Relaxed crystal structures

Ca3Ga2Ge4O14 (C2), relaxed in HSE06:
{"group": "C2", "cell": {"a": 13.902, "b": 8.185, "c": 4.972, "beta": 91.44}, "sites": [["Ca", "2a", 0, 0, 0], ["Ca", "4c", 0.2137, 0.3852, 1.0004], ["Ga", "4c", 0.1144, 0.716, 0.483], ["Ge", "2a", 0, 0.5927, 0], ["Ge", "2b", 0, 0.3462, 0.5], ["Ge", "4c", 0.1687, 0.0936, 0.4661], ["O", "4c", 0.0354, 0.7611, 0.7634], ["O", "4c", 0.0674, 0.4396, 0.7557], ["O", "4c", 0.0712, 0.2055, 0.3154], ["O", "4c", 0.1089, 0.5601, 0.2167], ["O", "4c", 0.1541, 0.9053, 0.3014], ["O", "4c", 0.1655, 0.0898, 0.8091], ["O", "4c", 0.2314, 0.6834, 0.6797]]}

Ca2ZnGe2O7 (P-421m), relaxed in HSE06:
{"group": "P-42_1m", "cell": {"a": 7.992, "c": 5.174}, "sites": [["Ca", "4e", 0.1671, 0.6671, 0.4906], ["Zn", "2a", 0, 0, 0], ["Ge", "4e", 0.3556, 0.8556, 0.0572], ["O", "2c", 0, 0.5, 0.7992], ["O", "4e", 0.3601, 0.8601, 0.7256], ["O", "8f", 0.0874, 0.1739, 0.7776]]}

BaCaGe (Pnma), relaxed in HSE06:
{"group": "Pnma", "cell": {"a": 8.589, "b": 5.093, "c": 9.244}, "sites": [["Ba", "4c", 0.0264, 0.25, 0.1767], ["Ca", "4c", 0.1418, 0.25, 0.5738], ["Ge", "4c", 0.2796, 0.25, 0.8925]]}

Sr3Ga2Ge4O14 (C2), relaxed in HSE06:
{"group": "C2", "cell": {"a": 14.302, "b": 8.375, "c": 5.046, "beta": 90.96}, "sites": [["Sr", "2a", 0, 0, 0], ["Sr", "4c", 0.2137, 0.3772, -0.0031], ["Ga", "4c", 0.1153, 0.7083, 0.4872], ["Ge", "2a", 0, 0.5909, 0], ["Ge", "2b", 0, 0.3445, 0.5], ["Ge", "4c", 0.1674, 0.0884, 0.4783], ["O", "4c", 0.0407, 0.7507, 0.7679], ["O", "4c", 0.0612, 0.4335, 0.7603], ["O", "4c", 0.0768, 0.2093, 0.334], ["O", "4c", 0.1066, 0.5654, 0.2132], ["O", "4c", 0.1476, 0.9035, 0.3241], ["O", "4c", 0.1647, 0.0882, 0.8161], ["O", "4c", 0.2311, 0.6643, 0.663]]}
